Relaxed structures from a DFT study of the aqueous equilibrium [Co(H2O)6]²⁺ + C10H12N2O8⁴⁻ ⇌ [Co(C10H12N2O8)(H2O)]²⁻ + 5 H2O; ligand, in any protonation state: ethylenediaminetetraacetate

They can include metastable forms and fragments. Learned potentials proposed many of the starting structures.

A dissolved species (10 C, 1 Co, 12 H, 2 N and 8 O atoms, charge -2, quartet), relaxed in B3LYP-D4 in a continuum of water:
33
pbc="F F F"
Co 1.155 0.323 -0.497
O 2.66 -1.153 -0.594
C 2.293 -2.326 -0.251
O 3.018 -3.341 -0.308
C 0.836 -2.492 0.206
N 0.29 -1.25 0.769
C 0.745 -1.02 2.154
C 1.465 0.31 2.394
O 1.781 1.011 1.381
O 1.726 0.617 3.578
C -1.174 -1.111 0.616
C -1.577 0.358 0.613
N -0.908 1.078 -0.492
C -1.506 0.79 -1.81
C -0.657 -0.08 -2.742
O -1.182 -0.452 -3.814
O 0.532 -0.355 -2.387
C -0.749 2.521 -0.261
C 0.477 3.093 -0.989
O 1.444 2.29 -1.208
O 0.482 4.307 -1.28
H 0.758 -3.339 0.907
H 0.264 -2.754 -0.697
H -0.098 -1.089 2.859
H 1.457 -1.808 2.446
H -1.464 -1.582 -0.333
H -1.711 -1.64 1.423
H -1.283 0.833 1.559
H -2.676 0.44 0.533
H -1.689 1.732 -2.35
H -2.489 0.306 -1.693
H -0.57 2.692 0.812
H -1.651 3.09 -0.542

A dissolved species (10 C, 1 Co, 14 H, 2 N and 9 O atoms, charge -2, quartet), relaxed in B3LYP-D4 in a continuum of water:
36
pbc="F F F"
Co 0.021 -0.997 0.511
O 1.774 -0.792 1.924
C 2.272 0.373 2.007
O 3.044 0.768 2.909
C 1.851 1.365 0.919
N 1.354 0.665 -0.27
C 2.452 0.035 -1.017
C 2.06 -1.311 -1.628
O 1.078 -1.919 -1.099
O 2.751 -1.756 -2.572
C 0.538 1.524 -1.147
C -0.852 1.733 -0.573
N -1.519 0.444 -0.311
C -2.571 0.585 0.704
C -2.052 0.376 2.127
O -2.718 0.843 3.078
O -0.991 -0.312 2.255
C -2.029 -0.199 -1.526
C -2.254 -1.696 -1.296
O -1.614 -2.22 -0.334
O -3.021 -2.31 -2.073
H 1.047 1.981 1.348
H 2.69 2.042 0.678
H 2.849 0.704 -1.798
H 3.286 -0.183 -0.334
H 1.026 2.502 -1.312
H 0.469 1.033 -2.128
H -1.451 2.358 -1.26
H -0.789 2.276 0.379
H -3.086 1.557 0.626
H -3.336 -0.191 0.553
H -2.959 0.275 -1.886
H -1.284 -0.11 -2.33
O 0.289 -3.006 1.672
H 1.098 -2.713 2.127
H 0.576 -3.719 1.081

A dissolved species (10 C, 1 Co, 14 H, 2 N and 9 O atoms, charge -2, quartet), relaxed in B3LYP-D4 in a continuum of water:
36
pbc="F F F"
Co 0.068 1.193 -0.193
O -3.231 0.121 3.522
C -2.264 0.448 2.791
O -1.668 1.564 2.86
C -1.857 -0.6 1.744
N -0.495 -0.55 1.174
C 0.536 -0.631 2.227
C 1.824 0.139 1.926
O 1.799 1 0.989
O 2.818 -0.094 2.647
C -0.381 -1.691 0.223
C 0.789 -1.575 -0.742
N 0.675 -0.362 -1.577
C 1.948 0.096 -2.145
C 1.972 1.62 -2.331
O 1.19 2.303 -1.589
O 2.775 2.106 -3.154
C -0.386 -0.464 -2.596
C -1.72 0.179 -2.2
O -1.715 0.994 -1.218
O -2.726 -0.097 -2.883
H -2.575 -0.494 0.916
H -2.037 -1.591 2.197
H 0.789 -1.679 2.46
H 0.148 -0.184 3.152
H -1.32 -1.75 -0.343
H -0.291 -2.637 0.784
H 1.741 -1.53 -0.197
H 0.817 -2.484 -1.37
H 2.759 -0.139 -1.44
H 2.186 -0.401 -3.1
H -0.562 -1.513 -2.883
H -0.067 0.064 -3.507
O -0.621 2.858 0.904
H 0.111 3.39 1.253
H -1.027 2.39 1.702

A dissolved species (10 C, 1 Co, 14 H, 2 N and 9 O atoms, charge -2, quartet), relaxed in B3LYP-D4 in a continuum of water:
36
pbc="F F F"
Co -1.196 -0.524 0.357
O -1.721 -1.069 -1.584
C -0.86 -1.701 -2.277
O -1.026 -2.055 -3.463
C 0.446 -2.095 -1.588
N 0.717 -1.389 -0.319
C 1.082 -2.324 0.753
C -0.152 -3.075 1.272
O -1.276 -2.487 1.129
O 0.008 -4.179 1.83
C 1.669 -0.271 -0.49
C 0.977 0.954 -1.078
N -0.165 1.387 -0.235
C 0.241 2.359 0.812
C 1.418 1.94 1.716
O 1.202 1.071 2.617
O 2.521 2.505 1.532
C -1.248 2.012 -1.024
C -2.624 1.871 -0.359
O -2.825 0.812 0.324
O -3.479 2.757 -0.561
H 1.28 -1.965 -2.296
H 0.365 -3.176 -1.397
H 1.857 -3.043 0.439
H 1.481 -1.752 1.604
H 2.504 -0.565 -1.151
H 2.099 -0.044 0.49
H 1.708 1.769 -1.206
H 0.591 0.714 -2.078
H -0.632 2.552 1.451
H 0.521 3.305 0.32
H -1.327 1.494 -1.99
H -1.037 3.075 -1.228
O -1.123 -0.003 2.475
H -0.222 0.437 2.609
H -1.774 0.705 2.594

A dissolved species (10 C, 1 Co, 14 H, 2 N and 9 O atoms, charge -2, quartet), relaxed in B3LYP-D4 in a continuum of water:
36
pbc="F F F"
Co 0.27 1.155 0.123
O -0.54 2.416 1.603
C -1.348 1.851 2.415
O -1.788 2.375 3.459
C -1.761 0.412 2.082
N -1.595 0.136 0.651
C -2.647 0.765 -0.161
C -2.119 1.285 -1.501
O -0.875 1.567 -1.557
O -2.925 1.457 -2.437
C -1.421 -1.294 0.324
C 0.031 -1.721 0.47
N 0.952 -0.894 -0.358
C 0.852 -1.311 -1.77
C 1.636 -0.53 -2.837
O 2.228 0.554 -2.564
O 1.62 -1.056 -3.978
C 2.325 -1.037 0.153
C 2.544 -0.234 1.436
O 3.532 -0.516 2.149
O 1.715 0.7 1.676
H -1.098 -0.25 2.659
H -2.794 0.227 2.425
H -3.499 0.086 -0.325
H -3.039 1.648 0.367
H -2.057 -1.928 0.965
H -1.76 -1.448 -0.708
H 0.134 -2.787 0.201
H 0.34 -1.622 1.519
H 1.151 -2.371 -1.864
H -0.2 -1.255 -2.078
H 3.03 -0.64 -0.591
H 2.584 -2.096 0.324
O 1.839 2.331 -0.721
H 2.085 1.67 -1.438
H 2.596 2.357 -0.116

A dissolved species (10 C, 1 Co, 14 H, 2 N and 9 O atoms, charge -2, quartet), relaxed in B3LYP-D4 in a continuum of water:
36
pbc="F F F"
Co -1.059 0.454 -0.289
O 1.367 -2.012 -3.668
C 0.888 -1.052 -3.015
O -0.01 -0.273 -3.449
C 1.486 -0.883 -1.609
N 1.089 0.283 -0.796
C 1.504 1.549 -1.423
C 0.753 2.745 -0.835
O -0.334 2.495 -0.228
O 1.23 3.888 -1.012
C 1.713 0.181 0.552
C 1.006 -0.827 1.443
N -0.431 -0.509 1.576
C -1.252 -1.721 1.71
C -1.651 -2.307 0.353
O -1.691 -1.493 -0.631
O -1.963 -3.512 0.287
C -0.737 0.484 2.611
C -2.07 1.186 2.318
O -2.461 1.185 1.103
O -2.675 1.739 3.259
H 1.224 -1.797 -1.061
H 2.585 -0.892 -1.729
H 2.592 1.707 -1.331
H 1.263 1.518 -2.494
H 1.673 1.174 1.018
H 2.779 -0.09 0.457
H 1.499 -0.856 2.431
H 1.09 -1.835 1.018
H -0.753 -2.488 2.324
H -2.197 -1.47 2.215
H -0.757 0.041 3.621
H 0.039 1.264 2.607
O -1.874 1.021 -2.198
H -1.17 0.56 -2.75
H -2.696 0.542 -2.386

A dissolved species (10 C, 1 Co, 14 H, 2 N and 9 O atoms, charge -2, quartet), relaxed in B3LYP-D4 in a continuum of water:
36
pbc="F F F"
Co -0.661 0.54 -0.889
O -0.796 -0.633 4.015
C -0.648 0.547 3.608
O -0.535 1.567 4.347
C -0.58 0.852 2.094
N -0.744 -0.259 1.141
C -2.104 -0.82 1.188
C -3.121 0.063 0.448
O -2.678 0.818 -0.487
O -4.324 -0.029 0.763
C 0.358 -1.247 1.173
C 1.614 -0.667 0.535
N 1.4 -0.231 -0.867
C 1.466 -1.35 -1.819
C 0.103 -1.989 -2.107
O -0.93 -1.282 -1.864
O 0.079 -3.131 -2.61
C 2.263 0.907 -1.213
C 1.67 2.244 -0.75
O 0.4 2.294 -0.619
O 2.435 3.213 -0.583
H -1.348 1.61 1.88
H 0.384 1.345 1.911
H -2.454 -0.992 2.215
H -2.105 -1.792 0.672
H 0.593 -1.561 2.201
H 0.026 -2.141 0.629
H 2.425 -1.414 0.582
H 1.951 0.204 1.113
H 2.173 -2.127 -1.489
H 1.823 -0.976 -2.791
H 2.337 0.979 -2.309
H 3.286 0.795 -0.818
O -0.937 1.373 -2.95
H -1.689 0.968 -3.411
H -1.133 2.323 -2.94

A dissolved species (10 C, 1 Co, 16 H, 2 N and 10 O atoms, charge -2, quartet), relaxed in B3LYP-D4 in a continuum of water:
39
pbc="F F F"
Co 0.945 -0.691 -0.256
O 0.79 2.736 -1.457
C -0.364 2.665 -1.981
O -1.046 3.658 -2.327
C -0.959 1.271 -2.249
N -1.036 0.375 -1.074
C -1.764 -0.841 -1.482
C -0.904 -1.79 -2.318
O 0.335 -1.825 -2.034
O -1.458 -2.499 -3.186
C -1.715 1.048 0.051
C -1.513 0.313 1.364
N -0.088 0.062 1.645
C 0.059 -1.013 2.634
C -0.046 -2.398 1.997
O 0.234 -2.477 0.76
O -0.353 -3.369 2.724
C 0.644 1.265 2.05
C 2.151 1.085 1.857
O 2.513 0.179 1.041
O 2.928 1.844 2.476
H -0.342 0.783 -3.02
H -1.969 1.411 -2.668
H -2.055 -1.409 -0.587
H -2.688 -0.586 -2.028
H -1.311 2.065 0.135
H -2.798 1.151 -0.146
H -2.024 -0.659 1.34
H -1.977 0.894 2.181
H 1.061 -0.961 3.087
H -0.672 -0.913 3.455
H 0.428 1.548 3.095
H 0.346 2.11 1.413
O 2.136 0.551 -1.673
O 2.783 -2.196 -0.693
H 2.804 -2.828 0.042
H 2.952 0.672 -1.163
H 2.314 -2.668 -1.401
H 1.658 1.438 -1.602

A dissolved species with 12 outer waters (10 C, 1 Co, 36 H, 2 N and 20 O atoms, charge -2, quartet), relaxed in B3LYP-D4 in a continuum of water:
69
pbc="F F F"
Co 0.282 -0.318 0.436
O 1.562 -1.926 0.835
C 1.003 -2.948 1.362
O 1.567 -4.045 1.544
C -0.482 -2.814 1.719
N -0.879 -1.413 1.929
C -0.495 -0.923 3.267
C 0.383 0.325 3.266
O 0.854 0.729 2.161
O 0.61 0.872 4.374
C -2.294 -1.129 1.599
C -2.477 0.339 1.233
N -1.633 0.69 0.068
C -2.187 0.203 -1.21
C -1.368 -0.884 -1.898
O -1.787 -1.307 -3.005
O -0.315 -1.304 -1.33
C -1.263 2.112 -0.003
C 0.069 2.312 -0.728
O 0.91 1.361 -0.664
O 0.286 3.404 -1.303
H -0.715 -3.451 2.587
H -1.032 -3.216 0.855
H -1.385 -0.719 3.881
H 0.077 -1.697 3.801
H -2.578 -1.764 0.749
H -2.957 -1.387 2.442
H -2.183 0.98 2.075
H -3.542 0.539 1.027
H -2.286 1.033 -1.924
H -3.203 -0.197 -1.065
H -1.111 2.495 1.017
H -2.046 2.725 -0.477
O 0.229 -2.124 -4.705
H -0.552 -1.852 -4.165
H 0.757 -2.636 -4.051
O 2.064 3.149 4.764
H 1.529 2.325 4.629
H 1.471 3.757 5.23
O 1.035 -5.558 -0.851
H 1.221 -5.186 0.032
H 1.107 -4.772 -1.443
O 2.93 0.496 -2.335
H 2.484 0.385 -3.207
H 2.243 0.897 -1.757
O 1.618 0.227 -4.762
H 2.206 0.215 -5.532
H 1.13 -0.638 -4.794
O 1.289 -3.258 -2.395
H 0.646 -2.617 -2.002
H 2.157 -2.898 -2.092
O -0.421 -0.031 6.746
H -0.077 0.283 5.874
H -1.048 0.654 7.021
O -1.491 5.49 -1.395
H -1.571 5.82 -0.488
H -0.878 4.718 -1.326
O -4.095 -0.379 -4.156
H -4.598 -1.176 -4.38
H -3.274 -0.716 -3.722
O 1.953 3.286 1.934
H 2.076 3.442 2.893
H 1.57 2.382 1.923
O 2.716 3.984 -2.448
H 2.743 4.952 -2.422
H 1.855 3.749 -2.023
O 3.438 -1.976 -1.206
H 3.282 -1.085 -1.607
H 2.873 -1.984 -0.4

A dissolved species with 12 outer waters (10 C, 1 Co, 36 H, 2 N and 20 O atoms, charge -2, quartet), relaxed in B3LYP-D4 in a continuum of water:
69
pbc="F F F"
Co 0.276 -0.066 -0.083
O 1.563 -1.695 0.224
C 0.989 -2.751 0.651
O 1.549 -3.864 0.745
C -0.5 -2.647 0.994
N -0.906 -1.269 1.311
C -0.53 -0.89 2.687
C 0.603 0.13 2.776
O 0.907 0.781 1.732
O 1.161 0.293 3.89
C -2.316 -0.958 0.98
C -2.484 0.533 0.712
N -1.617 0.975 -0.404
C -2.135 0.573 -1.726
C -1.422 -0.62 -2.359
O -1.957 -1.158 -3.36
O -0.31 -0.981 -1.867
C -1.257 2.401 -0.353
C 0.135 2.667 -0.933
O 0.928 1.677 -1.022
O 0.449 3.841 -1.237
H -0.745 -3.352 1.805
H -1.037 -2.978 0.092
H -1.389 -0.437 3.207
H -0.247 -1.778 3.27
H -2.593 -1.54 0.09
H -2.995 -1.265 1.794
H -2.2 1.105 1.606
H -3.545 0.756 0.502
H -2.011 1.401 -2.441
H -3.213 0.361 -1.678
H -1.208 2.722 0.698
H -1.999 3.041 -0.857
O -5.56 -1.26 -1.122
H -5.229 -1.138 -2.044
H -5.053 -0.623 -0.597
O -4.64 -0.935 -3.725
H -4.891 -1.689 -4.28
H -3.654 -0.999 -3.636
O 2.395 3.111 2.069
H 1.826 2.333 1.87
H 2.661 3.477 1.195
O 3.15 4.105 -0.453
H 3.524 3.238 -0.727
H 2.241 4.091 -0.83
O 1.757 -2.345 -3.162
H 1.07 -1.884 -2.632
H 2.243 -2.922 -2.531
O 3.231 -3.991 -1.422
H 3.226 -4.91 -1.729
H 2.696 -3.996 -0.59
O 3.813 0.975 3.215
H 2.948 0.674 3.574
H 3.568 1.837 2.812
O 3.672 1.441 -1.224
H 3.846 0.798 -0.497
H 2.692 1.505 -1.252
O 0.503 -1.227 6.07
H 0.977 -0.817 6.808
H 0.736 -0.675 5.283
O -1.258 5.97 -0.969
H -0.67 5.178 -1.038
H -1.646 5.909 -0.084
O 4.014 -0.463 0.796
H 3.181 -0.965 0.667
H 3.919 -0.006 1.664
O -0.523 -3.217 -4.584
H -1.068 -2.51 -4.167
H 0.357 -3.077 -4.173

A dissolved species with 12 outer waters (10 C, 1 Co, 38 H, 2 N and 21 O atoms, charge -2, quartet), relaxed in B3LYP-D4 in a continuum of water:
72
pbc="F F F"
Co -0.205 0.011 -0.007
O 1.55 0.45 1.372
C 1.879 1.661 1.498
O 2.625 2.108 2.412
C 1.293 2.642 0.495
N 0.805 1.943 -0.697
C 1.917 1.542 -1.565
C 1.57 0.319 -2.405
O 0.677 -0.457 -1.948
O 2.209 0.125 -3.468
C -0.186 2.742 -1.443
C -1.543 2.692 -0.767
N -1.997 1.299 -0.599
C -2.986 1.186 0.481
C -2.364 0.892 1.843
O -3.042 1.157 2.861
O -1.214 0.346 1.853
C -2.496 0.713 -1.847
C -2.474 -0.809 -1.784
O -1.838 -1.33 -0.822
O -3.046 -1.448 -2.704
H 0.456 3.143 1.002
H 2.034 3.42 0.244
H 2.247 2.369 -2.215
H 2.781 1.249 -0.95
H 0.148 3.79 -1.543
H -0.254 2.334 -2.46
H -2.275 3.281 -1.347
H -1.485 3.147 0.231
H -3.618 2.087 0.549
H -3.661 0.342 0.281
H -3.515 1.062 -2.091
H -1.846 1.005 -2.684
O 0.459 -1.984 0.611
H 1.349 -2.035 1.017
H 0.407 -2.733 -0.03
O -2.309 0.395 5.404
H -2.616 0.695 4.515
H -1.449 -0.023 5.18
O -0.022 -0.622 4.156
H -0.408 -0.266 3.318
H 0.776 -0.07 4.345
O 3.296 4.754 2.57
H 3.807 4.824 3.39
H 3.05 3.798 2.508
O 1.357 -1.646 -5.422
H 1.705 -1.004 -4.76
H 0.687 -2.129 -4.896
O 1.3 -2.986 4.029
H 0.773 -3.655 3.566
H 0.722 -2.179 4.058
O 2.289 0.757 4.731
H 2.153 1.44 5.404
H 2.479 1.255 3.893
O 0.166 -4.167 -1.067
H 0.034 -3.708 -1.928
H -0.751 -4.272 -0.722
O -0.284 -2.6 -3.337
H -1.246 -2.446 -3.338
H 0.084 -1.81 -2.861
O -2.441 -3.916 -0.121
H -2.987 -4.161 -0.899
H -2.24 -2.965 -0.298
O 2.903 -1.813 2.051
H 2.533 -0.902 1.992
H 2.436 -2.233 2.807
O 4.032 1.916 -4.452
H 3.374 1.274 -4.084
H 4.368 1.49 -5.254
O -3.736 -4.076 -2.595
H -3.494 -3.115 -2.648
H -4.705 -4.093 -2.608

A dissolved species with 12 outer waters (10 C, 1 Co, 38 H, 2 N and 21 O atoms, charge -2, quartet), relaxed in B3LYP-D4 in a continuum of water:
72
pbc="F F F"
Co 0.167 -0.325 -0.284
O 2.175 -0.232 0.869
C 2.672 0.93 0.875
O 3.386 1.412 1.794
C 2.344 1.824 -0.311
N 1.586 1.112 -1.344
C 2.461 0.279 -2.179
C 1.745 -0.956 -2.716
O 0.745 -1.374 -2.048
O 2.187 -1.519 -3.741
C 0.782 2.036 -2.167
C -0.451 2.496 -1.41
N -1.258 1.34 -0.977
C -2.096 1.669 0.183
C -1.395 1.419 1.513
O -1.839 1.985 2.545
O -0.428 0.6 1.521
C -2.044 0.776 -2.08
C -2.381 -0.687 -1.833
O -1.84 -1.236 -0.831
O -3.138 -1.281 -2.643
H 1.747 2.658 0.08
H 3.276 2.263 -0.711
H 2.9 0.855 -3.01
H 3.296 -0.1 -1.571
H 1.381 2.91 -2.479
H 0.49 1.507 -3.083
H -1.046 3.182 -2.039
H -0.159 3.059 -0.513
H -2.463 2.708 0.144
H -2.984 1.019 0.197
H -2.972 1.346 -2.262
H -1.461 0.816 -3.01
O 0.121 -2.238 0.829
H 0.894 -2.437 1.402
H -0.093 -3.058 0.319
O -3.827 -0.121 -5.014
H -3.571 -0.533 -4.15
H -3.618 -0.795 -5.678
O 2.349 1.204 4.389
H 2.773 1.215 3.502
H 1.671 0.491 4.318
O -2.031 -2.482 2.699
H -2.223 -1.655 3.191
H -1.253 -2.28 2.136
O 0.347 -0.575 3.877
H -0.485 -0.576 4.384
H 0.092 -0.148 3.022
O 0.383 3.154 3.95
H 1.032 2.446 4.172
H -0.361 2.696 3.505
O -0.892 -3.304 -3.074
H -0.259 -2.605 -2.77
H -1.756 -2.854 -3.049
O 2.526 4.1 2.333
H 1.712 3.869 2.83
H 2.919 3.228 2.12
O 4.216 -0.448 -5.224
H 4.457 -1.151 -5.845
H 3.487 -0.835 -4.677
O -0.787 -4.463 -0.522
H -0.814 -4.145 -1.455
H -1.688 -4.258 -0.187
O -3.225 -3.3 0.326
H -2.799 -2.566 -0.179
H -2.986 -3.073 1.253
O -2.434 -0.137 4.254
H -3.232 0.018 4.781
H -2.289 0.687 3.733
O 2.24 -2.237 2.657
H 1.599 -1.862 3.296
H 2.417 -1.461 2.068
